Relaxed surfaces of W3Ta2Si10 (C2/m)

Miller indices refer to the conventional cell with roughly a = 12.1 Å, b = 4.6 Å, c = 7.9 Å, beta = 108.9°. A slab's termination, or an adsorbate's site, needn't be the most stable one. Unless it was free, the lattice is the bulk crystal's, which may come from another functional.

A (010) slab (50 Si, 10 Ta and 15 W atoms), relaxed in r2SCAN:
75
Lattice="7.9237 0 0 3.9579 11.4429 0 0 0 24.0475" pbc="T T F"
Si 2.599 0.019 7.364
Si 1.354 2.227 7.382
Si 6.499 2.285 7.431
Si 2.599 4.519 7.441
Ta 7.865 4.633 7.408
Ta 4.016 6.81 7.408
Si 9.283 6.924 7.441
Si 5.382 9.158 7.431
Si 10.527 9.215 7.382
Si 9.282 11.424 7.364
Si 5.174 4.394 7.469
Si 6.708 7.049 7.469
W 0 0 7.628
W 3.915 2.229 7.646
W 7.967 9.214 7.646
Ta 1.961 1.142 9.735
Si 7.246 1.164 9.731
Si 8.547 3.461 9.659
W 1.979 5.721 9.733
Si 4.618 5.736 9.688
Si 7.263 5.707 9.688
Si 3.334 7.982 9.659
Si 4.635 10.279 9.731
Ta 9.92 10.301 9.735
Si 4.633 1.148 9.757
Si 3.3 3.437 9.75
W 5.929 3.436 9.774
W 5.952 8.007 9.774
Si 8.581 8.006 9.75
Si 7.249 10.295 9.757
W 0 0 12.024
Si 5.282 0.005 12.024
Si 1.298 2.308 12.024
W 3.936 2.284 12.024
Si 6.581 2.296 12.024
Si 2.63 4.581 12.024
Si 5.259 4.574 12.024
Ta 7.915 4.58 12.024
Ta 3.966 6.863 12.024
Si 6.623 6.869 12.024
Si 9.251 6.862 12.024
Si 5.301 9.147 12.024
Si 10.583 9.135 12.024
W 7.945 9.159 12.024
Si 6.599 11.438 12.024
Ta 1.961 1.142 14.312
Si 4.633 1.148 14.29
Si 7.246 1.164 14.316
Si 3.3 3.437 14.297
W 5.929 3.436 14.273
W 1.979 5.721 14.314
W 5.952 8.007 14.273
Si 8.581 8.006 14.297
Si 4.635 10.279 14.316
Si 7.249 10.295 14.29
Ta 9.92 10.301 14.312
Si 8.547 3.461 14.389
Si 4.618 5.736 14.36
Si 7.263 5.707 14.36
Si 3.334 7.982 14.389
W 0 0 16.419
W 3.915 2.229 16.402
W 7.967 9.214 16.402
Si 6.499 2.285 16.617
Si 5.174 4.394 16.578
Si 2.599 4.519 16.606
Ta 7.865 4.633 16.64
Ta 4.016 6.81 16.64
Si 9.283 6.924 16.606
Si 6.708 7.049 16.578
Si 5.382 9.158 16.617
Si 2.599 0.019 16.683
Si 1.354 2.227 16.666
Si 10.527 9.215 16.666
Si 9.282 11.424 16.683

A (40-3) slab (50 Si, 10 Ta and 15 W atoms), relaxed in r2SCAN:
75
Lattice="4.5737 0 0 2.2869 19.82 0 0 0 24.0786" pbc="T T F"
Ta 4.575 3.97 7.429
Si 4.575 6.703 7.372
Si 4.575 9.227 7.405
Si 2.289 10.64 7.382
Si 2.289 13.162 7.372
Ta 4.575 19.796 7.439
Si 4.577 1.263 7.481
Si 2.287 2.698 7.513
Si 2.288 5.317 7.485
Si 4.575 14.564 7.481
Si 4.575 17.064 7.478
Si 2.288 18.452 7.461
W 2.288 7.943 7.648
W 4.576 11.911 7.637
W 2.289 15.837 7.631
Si 2.288 1.296 9.691
Si 4.575 2.668 9.701
Si 4.574 5.261 9.699
Si 2.288 14.548 9.746
Si 4.575 18.502 9.694
W 2.288 3.959 9.77
Si 2.288 6.596 9.761
Ta 4.574 7.921 9.752
Si 2.287 9.268 9.757
Si 4.575 10.577 9.756
Ta 2.288 11.908 9.751
Si 4.574 13.233 9.767
W 4.575 15.858 9.815
Si 2.288 17.153 9.75
W 2.288 19.813 9.75
Ta 2.287 0.003 12.014
Si 4.574 1.324 12.005
Si 2.287 2.638 12.006
W 4.574 3.96 12.028
Si 2.287 5.268 12.025
Si 4.574 6.585 12.031
W 2.287 7.927 12.039
Si 4.574 9.27 12.048
Si 2.287 18.493 12.027
Si 2.287 10.587 12.053
W 4.573 11.895 12.05
Si 2.286 13.217 12.072
Si 4.573 14.531 12.074
Ta 2.286 15.852 12.064
Si 4.573 17.182 12.051
Si 2.286 1.307 14.332
Si 4.573 2.621 14.312
Ta 2.286 3.946 14.327
Si 4.573 5.277 14.323
Si 2.286 6.586 14.322
Ta 4.573 7.933 14.327
Si 2.286 9.258 14.317
W 2.286 11.895 14.309
W 4.572 15.862 14.329
Si 4.573 18.522 14.329
W 2.286 19.816 14.264
Si 4.573 10.594 14.379
Si 4.573 13.187 14.378
Si 2.285 14.559 14.387
Si 2.285 17.173 14.385
W 2.285 0.017 16.448
W 4.572 3.943 16.442
W 2.285 7.912 16.431
Si 4.573 1.29 16.597
Si 2.285 10.537 16.594
Ta 4.573 11.885 16.65
Si 2.287 13.157 16.566
Si 4.571 14.591 16.597
Ta 2.285 15.879 16.64
Si 4.573 17.223 16.618
Si 2.285 18.611 16.6
Si 2.285 2.693 16.706
Si 2.285 5.215 16.697
Si 4.572 6.628 16.673
Si 4.573 9.151 16.706

A (11-2) slab (40 Si, 8 Ta and 12 W atoms), relaxed in r2SCAN:
60
Lattice="6.4715 0 0 0.8161 10.6994 0 0 0 25.9025" pbc="T T F"
Si 4.824 0.649 7.608
Si 2.525 2.789 7.553
Si 6.466 4.939 7.618
Si 4.168 7.167 7.582
Si 1.673 9.147 7.592
Ta 0.844 0.939 8.396
Ta 2.48 5.256 8.39
W 4.869 3.081 8.588
W 6.536 7.332 8.58
W 4.04 9.537 8.581
Si 3.224 1.241 9.437
Si 0.835 3.352 9.381
Si 4.849 5.525 9.428
Si 2.467 7.634 9.427
Si 6.467 9.782 9.394
Si 5.668 1.51 10.436
Si 3.222 3.674 10.445
Si 4.856 7.96 10.429
Si 0.826 5.791 10.456
Si 2.443 10.093 10.468
W 1.607 1.842 11.452
Ta 5.671 3.968 11.454
W 3.239 6.105 11.477
Ta 0.821 8.258 11.452
W 4.873 10.393 11.479
Si 4.026 2.143 12.435
Si 0.001 0.003 12.453
Si 1.63 4.267 12.469
Si 5.669 6.421 12.454
Si 3.245 8.564 12.451
Si 2.416 0.314 13.433
Si 4.044 4.577 13.45
Si 5.664 8.859 13.448
Si 6.492 2.438 13.467
Si 1.617 6.716 13.452
Ta 4.846 0.613 14.449
W 6.46 4.887 14.424
W 1.623 9.175 14.426
W 2.439 2.739 14.45
Ta 4.041 7.022 14.45
Si 2.418 5.187 15.435
Si 4.036 9.489 15.447
Si 0.824 0.907 15.458
Si 4.85 3.071 15.467
Si 6.478 7.32 15.473
Si 3.21 1.229 16.522
Si 0.822 3.34 16.466
Si 4.867 5.498 16.509
Si 2.395 7.646 16.476
Si 6.485 9.756 16.474
W 5.648 1.5 17.315
W 0.822 5.743 17.321
W 4.797 7.948 17.322
Ta 3.202 3.642 17.506
Ta 2.382 10.025 17.512
Si 1.521 1.792 18.349
Si 5.693 3.931 18.294
Si 3.189 6.133 18.31
Si 0.694 8.113 18.32
Si 4.868 10.341 18.284

A (31-1) slab (40 Si, 8 Ta and 12 W atoms), relaxed in r2SCAN:
60
Lattice="8.5618 0 0 4.28 8.0861 0 0 0 25.906" pbc="T T F"
Si 11.52 8.023 7.544
Si 2.953 1.693 7.551
Si 7.303 3.268 7.602
Si 2.952 4.852 7.636
Si 7.319 6.436 7.611
Ta 5.438 1.625 8.4
Ta 5.447 8.071 8.41
W 9.74 3.233 8.579
W 5.47 4.851 8.581
W 9.742 6.474 8.58
Si 3.655 0.01 9.4
Si 7.932 1.59 9.376
Si 3.664 3.226 9.419
Si 7.951 4.861 9.435
Si 3.663 6.482 9.422
Si 1.836 1.602 10.439
Si 6.118 3.224 10.444
Si 10.396 4.866 10.446
Si 6.124 6.479 10.448
Si 10.379 8.082 10.448
W 4.282 1.613 11.448
W 8.563 0.01 11.455
Ta 8.561 3.211 11.457
Ta 4.277 4.853 11.468
W 8.553 6.481 11.482
Si 2.456 0.019 12.449
Si 6.717 1.618 12.444
Si 2.443 3.213 12.466
Si 6.724 4.842 12.453
Si 11.005 6.474 12.456
Si 4.897 0.02 13.44
Si 9.177 4.846 13.45
Si 9.185 1.616 13.462
Si 4.884 3.215 13.457
Si 4.896 6.478 13.453
Ta 7.341 0.022 14.449
W 3.067 4.839 14.424
Ta 7.343 6.467 14.438
W 3.058 1.621 14.458
W 7.339 3.224 14.451
Si 1.223 0.009 15.462
Si 5.504 1.632 15.467
Si 9.803 3.238 15.458
Si 5.496 4.841 15.458
Si 9.786 6.453 15.46
Si 3.676 0.007 16.487
Si 7.97 1.643 16.53
Si 3.686 3.223 16.506
Si 7.957 4.838 16.484
Si 3.669 6.459 16.471
W 6.162 0 17.327
W 10.44 4.846 17.326
W 6.15 6.469 17.325
Ta 1.902 1.609 17.506
Ta 6.173 3.249 17.496
Si 4.301 4.883 18.295
Si 8.668 6.468 18.27
Si 4.317 8.051 18.304
Si 4.387 1.541 18.355
Si 8.662 3.296 18.362

A (510) slab (50 Si, 10 Ta and 15 W atoms), relaxed in r2SCAN:
75
Lattice="7.9237 0 0 1.9789 12.7859 0 0 0 23.1102" pbc="T T F"
Si 1.338 0.97 7.44
Si 9.275 11.262 7.431
Si 6.507 1.087 7.535
Si 0.558 3.554 7.493
Si 3.402 3.585 7.465
Si 5.28 6.109 7.455
Ta 7.929 6.114 7.452
Si 2.643 6.215 7.496
Si 7.281 8.625 7.462
Si 4.551 8.671 7.507
Ta 3.958 11.229 7.453
Si 6.593 11.373 7.507
W 3.963 1.035 7.638
W 5.953 3.577 7.622
W 1.994 8.694 7.648
Ta 1.978 2.549 9.444
Ta 7.92 10.232 9.44
Si 5.263 0.011 9.52
W 7.915 0.005 9.491
Si 4.65 2.572 9.533
Si 7.263 2.568 9.508
Si 1.323 5.111 9.459
W 3.958 5.141 9.499
Si 6.605 5.127 9.51
Si 8.571 7.636 9.51
Si 3.303 7.688 9.519
W 5.924 7.669 9.498
Si 2.664 10.249 9.517
Si 5.273 10.215 9.47
Si 4.604 12.751 9.508
Si 0.67 1.532 11.534
Si 2.638 4.077 11.53
Ta 1.975 6.636 11.543
Si 4.636 6.659 11.537
Si 6.59 9.199 11.535
W 5.936 11.737 11.548
Si 8.588 11.761 11.535
Si 3.288 1.522 11.573
Ta 5.949 1.544 11.567
Si 5.285 4.103 11.58
W 7.924 4.09 11.555
Si 7.254 6.648 11.576
W 3.966 9.229 11.563
Si 9.238 9.205 11.575
Si 3.312 11.767 11.576
W 2 0.511 13.612
Si 4.62 0.493 13.591
Si 7.276 0.544 13.6
W 3.966 3.04 13.611
Si 1.319 3.054 13.6
Si 3.274 5.609 13.577
Si 8.585 5.612 13.603
Si 2.661 8.169 13.59
Si 5.298 8.215 13.603
W 7.932 8.176 13.619
Si 7.239 10.718 13.594
Si 4.629 10.752 13.641
Si 6.601 3.07 13.652
Ta 5.945 5.632 13.667
Ta 1.982 10.734 13.67
W 1.971 4.604 15.488
W 3.96 7.145 15.472
W 7.908 12.272 15.463
Si 5.281 1.965 15.615
Si 4.522 4.595 15.645
Si 7.366 4.626 15.617
Si 1.417 7.094 15.575
Si 3.31 9.594 15.604
Si 2.621 12.342 15.648
Si 5.352 12.296 15.603
Si 2.644 2.071 15.655
Ta 7.918 2.067 15.658
Si 6.586 7.21 15.67
Ta 5.945 9.738 15.657
Si 8.551 9.705 15.679

A (113) slab (50 Si, 10 Ta and 15 W atoms), relaxed in r2SCAN:
75
Lattice="6.4715 0 0 2.4257 15.658 0 0 0 23.1128" pbc="T T F"
Ta 2.451 0.622 7.432
Si 6.537 1.645 7.449
Si 5.645 4.883 7.442
Si 4.154 10.948 7.438
Si 3.198 14.29 7.417
Si 7.265 15.123 7.438
Si 3.928 2.788 7.517
Si 3.203 5.773 7.523
Ta 7.299 6.916 7.474
Si 4.857 7.97 7.492
Si 2.428 9.031 7.457
W 6.504 9.969 7.627
Si 7.907 12.075 7.571
W 5.618 13.149 7.626
W 1.597 3.791 7.654
Si 4.055 1.039 9.438
Ta 5.665 3.149 9.431
Ta 3.232 12.523 9.41
W 6.459 0.008 9.499
Si 1.641 2.065 9.499
Si 3.198 4.191 9.539
Si 7.274 5.274 9.523
W 4.836 6.259 9.514
Si 2.44 7.312 9.479
Si 6.472 8.334 9.546
W 4.037 9.373 9.535
Si 1.625 10.407 9.515
Si 5.68 11.446 9.515
Si 7.244 13.576 9.5
Si 4.845 14.648 9.495
Si 5.67 1.464 11.519
W 3.252 2.494 11.537
Si 4.838 4.605 11.546
Si 3.242 10.865 11.544
Si 2.432 13.992 11.516
Ta 6.466 15.045 11.539
Si 1.609 0.428 11.555
Si 0.827 3.538 11.567
W 2.413 5.649 11.576
Si 6.466 6.679 11.593
Si 4.056 7.715 11.558
Ta 1.624 8.756 11.574
Si 5.658 9.809 11.596
W 7.281 11.9 11.556
Si 4.848 12.936 11.568
Si 3.225 0.831 13.634
W 0.829 1.883 13.599
Si 4.862 2.869 13.59
Si 2.466 3.952 13.574
Si 4.024 6.077 13.614
W 5.677 8.135 13.614
Si 3.245 9.153 13.618
Si 7.318 10.225 13.613
Si 2.411 12.355 13.598
Si 6.466 13.393 13.597
W 4.054 14.428 13.578
Si 8.09 15.466 13.567
Ta 6.471 4.994 13.682
Si 1.61 7.104 13.675
Ta 4.858 11.277 13.703
W 4.068 4.352 15.459
W 2.472 10.652 15.487
Si 6.656 11.725 15.542
W 8.058 13.832 15.486
Si 0.808 0.172 15.621
Ta 4.838 1.227 15.638
Si 2.462 2.37 15.59
Si 1.737 5.355 15.596
Si 6.491 3.259 15.671
Si 5.599 6.497 15.664
Ta 3.213 7.521 15.681
Si 7.297 8.678 15.675
Si 4.892 9.511 15.696
Si 3.936 12.852 15.675
Si 5.663 14.77 15.656

A (201) slab (30 Si, 6 Ta and 9 W atoms), relaxed in r2SCAN:
45
Lattice="4.5737 0 0 -2.2869 11.4366 0 0 0 25.4725" pbc="T T F"
Si 0 0.168 7.548
Si 2.287 2.126 7.578
Si 0 4.568 7.557
Si 2.287 6.856 7.593
Si 0 9.168 7.554
Ta 2.287 4.549 8.635
Ta 2.287 9.182 8.608
W 2.287 0.003 8.882
W 0 2.285 8.884
W 0 6.852 8.892
Si 0 0.011 10.109
Si 2.287 2.274 10.123
Si 0 4.581 10.101
Si 2.287 6.864 10.103
Si 0 9.136 10.095
Si 2.287 0.011 11.428
Si 0 2.28 11.437
Si 2.287 4.586 11.41
Si 0 6.842 11.422
Si 2.287 9.153 11.392
W 0 0 12.736
W 0 4.579 12.74
W 2.287 6.857 12.733
Ta 0 9.135 12.716
Ta 2.287 2.302 12.756
Si 2.287 9.157 14.035
Si 0 11.426 14.045
Si 0 2.283 14.081
Si 2.287 4.594 14.051
Si 0 6.851 14.063
Si 0 9.163 15.35
Si 2.287 2.3 15.377
Si 0 4.573 15.37
Si 2.287 6.856 15.371
Si 2.287 11.426 15.364
W 2.287 4.585 16.581
W 2.287 9.152 16.588
W 0 11.433 16.59
Ta 0 6.888 16.837
Ta 0 2.255 16.864
Si 2.287 2.269 17.918
Si 0 4.581 17.879
Si 2.287 6.869 17.915
Si 0 9.31 17.895
Si 2.287 11.269 17.925

A (10-1) slab (30 Si, 6 Ta and 9 W atoms), relaxed in r2SCAN with the first 17 atoms held:
45
Lattice="4.5737 0 0 0 12.1106 0 0 0 25.8801" pbc="T T F"
Ta 0 10.375 10.943
Si 2.287 11.677 11.193
Si 0 0.865 11.439
Ta 2.287 2.167 11.689
Si 0 3.459 11.939
Si 2.287 4.767 12.177
W 0 6.055 12.438
Si 2.287 7.342 12.677
Si 0 8.649 12.941
W 2.287 9.947 13.188
Si 0 11.246 13.436
Si 2.287 0.442 13.699
W 0 1.73 13.938
Si 2.287 3.018 14.199
Si 0 4.325 14.438
Ta 2.287 5.617 14.687
Si 0 6.919 14.937
Si 0 4.263 7.721
Si 2.287 5.67 7.801
Ta 0 6.847 7.99
Si 2.287 8.205 8.215
Si 0 9.578 8.409
W 2.287 10.77 8.879
Si 0 12.085 8.883
Si 2.287 1.277 9.148
W 0 2.59 9.533
Si 2.287 3.815 9.487
Si 0 5.191 9.995
W 2.287 6.497 10.23
Si 0 7.766 10.416
Si 2.287 9.058 10.698
Si 2.287 8.197 15.191
Ta 0 9.509 15.42
Si 2.287 10.842 15.681
Si 0 12.104 15.916
W 2.287 1.251 16.159
Si 0 2.623 16.5
Si 2.287 3.972 16.755
W 0 5.218 16.764
Si 2.287 6.451 17.244
Si 0 7.835 17.514
W 2.287 9.14 17.499
Si 0 10.365 17.904
Si 2.287 11.733 18.185
Ta 0 0.839 18.29

A (110) slab (30 Si, 6 Ta and 9 W atoms), relaxed in r2SCAN:
45
Lattice="6.4715 0 0 -2.423 7.5441 0 0 0 26.7957" pbc="T T F"
Si 0.899 3.844 7.466
Ta -0.024 6.264 7.514
Si 1.625 1.221 7.628
Si 4.044 0.611 8.304
Si 2.411 5.564 8.313
W 3.179 3.06 8.478
Si 5.665 2.489 8.956
Si 4.83 5.014 8.998
W -2.411 7.539 9.199
Si 1.582 1.911 10.042
W 0.814 4.41 10.015
Si 0.034 6.93 9.988
Si 2.428 6.308 10.836
Ta 4.053 1.292 10.857
Si 3.22 3.813 10.863
Si 0.009 0.69 11.688
Si -0.789 3.192 11.657
Ta -1.617 5.714 11.669
Si 0.813 5.102 12.547
Si 2.427 0.078 12.556
W 1.625 2.595 12.576
Si 4.049 1.995 13.409
Si 3.239 4.511 13.387
W 2.432 7.025 13.398
Si 0.003 1.404 14.249
W -0.809 3.91 14.219
Si -1.611 6.428 14.24
Ta 2.433 0.792 15.126
Si 1.605 3.314 15.138
Si 0.808 5.816 15.108
Si 4.067 2.693 15.932
Ta 3.234 5.214 15.938
Si 4.86 0.197 15.959
W 0.002 2.096 16.781
Si -0.766 4.595 16.754
Si -1.641 7.12 16.808
W 0.804 6.511 17.597
Si 2.458 1.492 17.798
Si 1.623 4.017 17.839
W 4.109 3.446 18.318
Si 4.876 0.942 18.483
Si 3.243 5.895 18.492
Si -0.809 5.285 19.168
Ta 0.84 0.242 19.282
Si -0.083 2.662 19.33
